Relaxed structures: Fm-3m CoSi2(111) on Pnma SnS(100)

12 cells of CoSi2(111) on 8 of SnS(100), with [3-2-1] along [012]; the film is strained by −0.5% and −3.6% in the plane and +1.9% along its normal. The learned potential PET-MAD placed the film on the substrate, for up to three pairs of terminations. DFT then relaxed up to 6 Å on each side of the interface, with the rest of the substrate held and the rest of the film rigid, and the same atoms of each slab alone.

The interface (48 Co, 64 S, 96 Si and 64 Sn atoms), relaxed in r2SCAN+rVV10:
272
Lattice="3.9622 8.8518 0 -11.8867 8.8518 0 0 0 48" pbc="T T F"
Sn -4.958 3.968 7.414
Sn -0.995 3.968 7.414
Sn -8.92 8.394 7.414
Sn -4.958 8.394 7.414
Sn -0.995 8.394 7.414
Sn 2.967 8.394 7.414
Sn -8.92 12.82 7.414
Sn -4.958 12.82 7.414
S -2.977 2.235 7.778
S 0.986 2.235 7.778
S -6.939 6.661 7.778
S -2.977 6.661 7.778
S 0.986 6.661 7.778
S -6.939 11.087 7.778
S -2.977 11.087 7.778
S -6.939 15.512 7.778
S -4.96 4.435 9.978
S -0.998 4.435 9.978
S -8.922 8.861 9.978
S -4.96 8.861 9.978
S -0.997 8.861 9.978
S 2.965 8.861 9.978
S -8.922 13.287 9.978
S -4.96 13.286 9.978
Sn -6.944 6.165 10.326
Sn -2.982 6.165 10.326
Sn 0.98 6.165 10.326
Sn -10.906 10.591 10.326
Sn -6.944 10.591 10.326
Sn -2.982 10.591 10.326
Sn 0.98 10.591 10.326
Sn -6.944 15.017 10.326
Sn -0.991 2.769 13.025
Sn -8.915 7.195 13.025
Sn -4.953 7.195 13.025
Sn -0.991 7.195 13.025
Sn 2.972 7.195 13.025
Sn -8.915 11.621 13.025
Sn -4.953 11.621 13.025
Sn -0.991 11.621 13.025
S -2.972 4.495 13.371
S 0.991 4.495 13.371
S -10.896 8.921 13.371
S -6.934 8.921 13.371
S -2.972 8.921 13.371
S 0.991 8.921 13.371
S -6.934 13.347 13.371
S -2.972 13.347 13.371
S -0.991 2.282 15.615
S -8.915 6.708 15.615
S -4.953 6.708 15.615
S -0.991 6.708 15.615
S 2.972 6.708 15.615
S -8.915 11.134 15.615
S -4.953 11.134 15.615
S -0.991 11.134 15.615
Sn -2.972 4.982 15.961
Sn 0.991 4.982 15.961
Sn -10.896 9.408 15.961
Sn -6.934 9.408 15.961
Sn -2.972 9.408 15.961
Sn 0.991 9.408 15.961
Sn -6.934 13.834 15.961
Sn -2.972 13.834 15.961
Sn -4.953 3.869 18.606
Sn -0.991 3.869 18.606
Sn -8.915 8.295 18.606
Sn -4.953 8.295 18.606
Sn -0.991 8.295 18.606
Sn 2.972 8.295 18.606
Sn -8.915 12.721 18.606
Sn -4.953 12.721 18.606
S -6.934 6.569 18.953
S -2.972 6.569 18.953
S 0.991 6.569 18.953
S -10.896 10.995 18.953
S -6.934 10.995 18.953
S -2.972 10.995 18.953
S 0.991 10.995 18.953
S -6.934 15.421 18.953
S -4.953 4.356 21.197
S -0.991 4.356 21.197
S -8.915 8.782 21.197
S -4.953 8.782 21.197
S -0.991 8.782 21.197
S 2.972 8.782 21.197
S -8.915 13.208 21.197
S -4.953 13.208 21.197
Sn -6.934 6.082 21.543
Sn -2.972 6.082 21.543
Sn 0.991 6.082 21.543
Sn -10.896 10.508 21.543
Sn -6.934 10.508 21.543
Sn -2.972 10.508 21.543
Sn 0.991 10.508 21.543
Sn -6.934 14.934 21.543
Sn -0.968 2.745 24.245
Sn -8.946 7.235 24.22
Sn -4.927 7.19 24.195
Sn 2.944 7.246 24.212
Sn -0.909 11.582 24.232
Sn -8.918 11.663 24.232
Sn -4.997 11.684 24.221
Sn -0.91 7.199 24.279
S -2.945 4.48 24.488
S -6.906 8.918 24.536
S 0.97 8.949 24.526
S 0.975 4.485 24.56
S -10.906 8.934 24.622
S -2.931 8.924 24.615
S -2.925 13.336 24.58
S -6.954 13.389 24.65
S -8.853 6.764 26.834
S -4.918 6.773 26.765
S 2.887 6.862 26.797
S -8.873 11.122 26.831
S -4.972 11.208 26.8
S -1.018 2.352 26.875
S -0.925 6.748 26.932
S -0.913 11.2 26.868
Sn -2.912 4.944 27.149
Sn -6.92 9.373 27.116
Sn -2.968 9.574 27.117
Sn -2.924 13.95 27.087
Sn 1.054 5.013 27.274
Sn -10.902 9.426 27.305
Sn -6.991 13.924 27.326
Sn 1.074 9.397 27.37
Si -0.307 7.428 29.796
Si -6.516 8.249 29.822
Si 0.038 11.215 29.805
Si -2.871 13.364 29.785
Si -5.805 15.603 29.827
Si -0.565 3.785 29.867
Si -3.555 6.036 29.899
Si 3.155 8.964 29.852
Si -3.201 9.668 29.864
Si -9.457 10.446 29.865
Si -6.153 11.916 29.869
Si -9.105 14.11 29.876
Co 0.968 9.217 30.291
Co -2.678 4.053 30.523
Co 0.648 5.553 30.521
Co -5.668 6.292 30.547
Co -7.909 15.868 30.534
Co 0.327 1.874 30.579
Co -2.336 7.736 30.612
Co -8.616 8.503 30.568
Co -5.296 9.967 30.582
Co -2.026 11.439 30.576
Co -8.26 12.181 30.569
Co -4.959 13.658 30.565
Si -1.81 2.096 31.316
Si 1.845 7.297 31.308
Si -1.113 9.49 31.323
Si 1.518 3.611 31.378
Si -4.79 4.34 31.356
Si -1.46 5.782 31.37
Si -7.75 6.558 31.378
Si -4.45 8.018 31.379
Si -10.7 8.77 31.396
Si -7.397 10.23 31.382
Si -4.112 11.716 31.386
Si -7.054 13.924 31.388
Si -2.671 4.051 32.838
Si 0.642 5.544 32.845
Si 0.972 9.212 32.758
Si -7.942 15.868 32.846
Si 0.305 1.861 32.873
Si -5.64 6.285 32.856
Si -2.325 7.744 32.885
Si -8.606 8.495 32.872
Si -5.299 9.967 32.879
Si -1.997 11.437 32.864
Si -8.272 12.18 32.869
Si -4.966 13.653 32.871
Co -1.824 2.092 33.622
Co 1.834 7.303 33.617
Co -1.097 9.494 33.636
Co 1.508 3.609 33.667
Co -4.767 4.341 33.658
Co -1.46 5.786 33.663
Co -7.74 6.551 33.671
Co -4.433 8.025 33.674
Co -10.718 8.765 33.674
Co -7.405 10.236 33.674
Co -4.099 11.711 33.677
Co -7.075 13.93 33.67
Si -0.607 3.84 34.465
Si -3.565 6.08 34.473
Si -0.258 7.546 34.471
Si -6.536 8.294 34.476
Si 3.026 9.033 34.479
Si -3.214 9.766 34.464
Si -9.513 10.513 34.474
Si 0.06 11.254 34.479
Si -6.206 11.986 34.477
Si -2.904 13.462 34.473
Si -9.185 14.216 34.468
Si -5.881 15.677 34.479
Si -1.802 2.125 35.963
Si 1.5 3.601 35.963
Si -4.773 4.338 35.963
Si -1.472 5.814 35.963
Si -7.745 6.551 35.963
Si 1.83 7.289 35.963
Si -4.443 8.027 35.963
Si -10.717 8.764 35.963
Si -1.141 9.502 35.963
Si -7.415 10.24 35.963
Si -4.113 11.715 35.963
Si -7.085 13.928 35.963
Co -0.601 3.874 36.782
Co -3.573 6.087 36.782
Co -0.271 7.562 36.782
Co -6.544 8.3 36.782
Co 3.031 9.038 36.782
Co -3.242 9.775 36.782
Co -9.516 10.513 36.782
Co 0.059 11.251 36.782
Co -6.214 11.988 36.782
Co -2.912 13.464 36.782
Co -9.186 14.201 36.782
Co -5.884 15.677 36.782
Si 0.267 1.932 37.6
Si -2.704 4.145 37.6
Si 0.598 5.62 37.6
Si -5.676 6.358 37.6
Si -2.374 7.833 37.6
Si -8.648 8.57 37.6
Si 0.928 9.308 37.6
Si -5.346 10.046 37.6
Si -2.044 11.521 37.6
Si -8.317 12.259 37.6
Si -5.015 13.734 37.6
Si -7.987 15.947 37.6
Si -0.603 3.872 39.078
Si -3.575 6.085 39.078
Si -0.273 7.56 39.078
Si -6.546 8.298 39.078
Si 3.029 9.035 39.078
Si -3.245 9.773 39.078
Si -9.518 10.511 39.078
Si 0.057 11.248 39.078
Si -6.216 11.986 39.078
Si -2.914 13.461 39.078
Si -9.188 14.199 39.078
Si -5.886 15.674 39.078
Co 0.269 1.925 39.911
Co -2.702 4.138 39.911
Co 0.6 5.614 39.911
Co -5.674 6.351 39.911
Co -2.372 7.827 39.911
Co -8.646 8.564 39.911
Co 0.93 9.302 39.911
Co -5.344 10.04 39.911
Co -2.042 11.515 39.911
Co -8.315 12.252 39.911
Co -5.013 13.728 39.911
Co -7.985 15.941 39.911
Si -1.83 2.19 40.567
Si 1.472 3.666 40.567
Si -4.801 4.403 40.567
Si -1.5 5.879 40.567
Si -7.773 6.616 40.567
Si 1.802 7.354 40.567
Si -4.471 8.092 40.567
Si -10.745 8.829 40.567
Si -1.169 9.567 40.567
Si -7.443 10.304 40.567
Si -4.141 11.78 40.567
Si -7.113 13.993 40.567

The strained slab of Fm-3m CoSi2(111) alone (48 Co and 96 Si atoms), relaxed in r2SCAN+rVV10:
144
Lattice="3.9622 8.8518 0 -11.8867 8.8518 0 0 0 24" pbc="T T F"
Si -0.537 3.801 6.584
Si -3.509 6.014 6.584
Si -0.207 7.49 6.584
Si -6.48 8.227 6.584
Si 3.095 8.965 6.584
Si -3.178 9.703 6.584
Si -9.452 10.44 6.584
Si 0.123 11.178 6.584
Si -6.15 11.916 6.584
Si -2.848 13.391 6.584
Si -9.122 14.129 6.584
Si -5.82 15.604 6.584
Co 0.328 1.859 7.308
Co -2.643 4.072 7.308
Co 0.658 5.548 7.308
Co -5.615 6.285 7.308
Co -2.313 7.76 7.308
Co -8.587 8.498 7.308
Co 0.989 9.236 7.308
Co -5.285 9.973 7.308
Co -1.983 11.449 7.308
Co -8.257 12.186 7.308
Co -4.955 13.662 7.308
Co -7.926 15.874 7.308
Si -1.777 2.127 8.138
Si 1.525 3.602 8.138
Si -4.749 4.34 8.138
Si -1.447 5.815 8.138
Si -7.72 6.553 8.138
Si 1.855 7.29 8.138
Si -4.418 8.028 8.138
Si -10.692 8.765 8.138
Si -1.117 9.503 8.138
Si -7.39 10.241 8.138
Si -4.088 11.716 8.138
Si -7.06 13.929 8.138
Si 0.325 1.855 9.618
Si -2.646 4.068 9.618
Si 0.656 5.543 9.618
Si -5.618 6.281 9.618
Si -2.316 7.756 9.618
Si -8.589 8.493 9.618
Si 0.986 9.231 9.618
Si -5.288 9.969 9.618
Si -1.986 11.444 9.618
Si -8.259 12.182 9.618
Si -4.957 13.657 9.618
Si -7.929 15.87 9.618
Co -1.777 2.126 10.438
Co 1.525 3.601 10.438
Co -4.749 4.339 10.438
Co -1.447 5.814 10.438
Co -7.721 6.552 10.438
Co 1.855 7.289 10.438
Co -4.419 8.027 10.438
Co -10.692 8.765 10.438
Co -1.117 9.502 10.438
Co -7.39 10.24 10.438
Co -4.088 11.715 10.438
Co -7.06 13.928 10.438
Si -0.578 3.874 11.246
Si -3.55 6.087 11.246
Si -0.248 7.562 11.246
Si -6.521 8.3 11.246
Si 3.054 9.038 11.246
Si -3.219 9.775 11.246
Si -9.493 10.513 11.246
Si 0.083 11.251 11.246
Si -6.191 11.988 11.246
Si -2.889 13.464 11.246
Si -9.163 14.201 11.246
Si -5.861 15.676 11.246
Si -1.784 2.129 12.738
Si 1.518 3.604 12.738
Si -4.756 4.342 12.738
Si -1.454 5.817 12.738
Si -7.728 6.555 12.738
Si 1.848 7.293 12.738
Si -4.426 8.03 12.738
Si -10.699 8.768 12.738
Si -1.124 9.506 12.738
Si -7.397 10.243 12.738
Si -4.096 11.719 12.738
Si -7.067 13.931 12.738
Co -0.584 3.878 13.558
Co -3.555 6.091 13.558
Co -0.253 7.566 13.558
Co -6.527 8.304 13.558
Co 3.049 9.041 13.558
Co -3.225 9.779 13.558
Co -9.499 10.517 13.558
Co 0.077 11.255 13.558
Co -6.197 11.992 13.558
Co -2.895 13.467 13.558
Co -9.168 14.205 13.558
Co -5.867 15.68 13.558
Si 0.285 1.935 14.376
Si -2.687 4.148 14.376
Si 0.615 5.624 14.376
Si -5.658 6.361 14.376
Si -2.357 7.837 14.376
Si -8.63 8.574 14.376
Si 0.945 9.312 14.376
Si -5.328 10.049 14.376
Si -2.026 11.525 14.376
Si -8.3 12.262 14.376
Si -4.998 13.738 14.376
Si -7.97 15.951 14.376
Si -0.586 3.876 15.854
Si -3.557 6.089 15.854
Si -0.256 7.564 15.854
Si -6.529 8.302 15.854
Si 3.046 9.039 15.854
Si -3.227 9.777 15.854
Si -9.501 10.514 15.854
Si 0.075 11.252 15.854
Si -6.199 11.99 15.854
Si -2.897 13.465 15.854
Si -9.171 14.203 15.854
Si -5.869 15.678 15.854
Co 0.287 1.929 16.687
Co -2.685 4.142 16.687
Co 0.617 5.617 16.687
Co -5.657 6.355 16.687
Co -2.355 7.83 16.687
Co -8.628 8.568 16.687
Co 0.947 9.306 16.687
Co -5.326 10.043 16.687
Co -2.024 11.518 16.687
Co -8.298 12.256 16.687
Co -4.996 13.731 16.687
Co -7.968 15.944 16.687
Si -1.812 2.194 17.343
Si 1.489 3.669 17.343
Si -4.784 4.407 17.343
Si -1.482 5.882 17.343
Si -7.756 6.62 17.343
Si 1.82 7.358 17.343
Si -4.454 8.095 17.343
Si -10.727 8.833 17.343
Si -1.152 9.571 17.343
Si -7.426 10.308 17.343
Si -4.124 11.783 17.343
Si -7.095 13.996 17.343
